Tetragonal AgGa2PSe2 from first principles

This crystal was modelled from AgIn2PSe2 (I-4m2; itself a constructed crystal) by replacing In by Ga.

Structure relaxed by r2SCAN in the program VASP. Also run on that structure: the hybrid HSE06 (VASP). Relaxed separately: PBEsol (VASP) and the machine-learned potential PET-OMat-S.

Computing times, on virtual CPUs of a shared AMD EPYC server
Method | k-points | One run
r2SCAN (VASP) | 9×9×9 | 3.4 min on 2 CPUs
PBEsol (VASP) | 9×9×9 | 3.1 min on 1 CPU
r2SCAN+rVV10 (VASP) | 9×9×9 | 14 min on 1 CPU
TASK (VASP) | 9×9×9 | 4.7 min on 1 CPU
HSE06 (VASP) | 5×5×5 | 18 min on 16 CPUs
sX-LDA (VASP) | 5×5×5 | 41 min on 16 CPUs
PET-OMat-S | n/a | under 1 s on 1 CPU
One run is the wall time to compute the 6-atom cell from scratch, at fixed geometry with those k-points, plus any analysis of its bands, orbitals and charges, which differs between methods.

The formation energy's elemental references include orthorhombic P.

Property | Method and value
Band gap (eV) | r2SCAN gives 0.73, HSE06 gives 1.33, PBEsol gives 0.22
Formation energy (eV/atom) | r2SCAN gives −0.510, PBEsol gives −0.386, PET-OMat-S gives −0.418
Volume per atom (Å³) | r2SCAN gives 23.24, PBEsol gives 22.84, PET-OMat-S gives 24.10
Bulk modulus (GPa) | PET-OMat-S gives 56
Harmonic-mean electron mass (m_e) | r2SCAN gives 0.102
Harmonic-mean hole mass (m_e) | r2SCAN gives 0.25

In r2SCAN the gap is direct; the valence edge is mainly Se p and Ag d; the conduction edge is mainly Ga s and Se s.

At 0 K, PET-OMat-S finds no imaginary vibration in a supercell of 24 atoms.

{"space_group": "I-4m2 (No. 119)", "abc_angstrom": [3.909, 3.909, 18.248], "angles": [90, 90, 90], "sites": [["P", "2c", 0, 0.5, 0.25], ["Se", "4f", 0.5, 0, 0.0974], ["Ag", "2a", 0, 0, 0], ["Ga", "4e", 0, 0, 0.3233]]}

Ga has 2 P at 2.37 and 2 Se at 2.43 Å; Ag has 4 Se at 2.64 Å.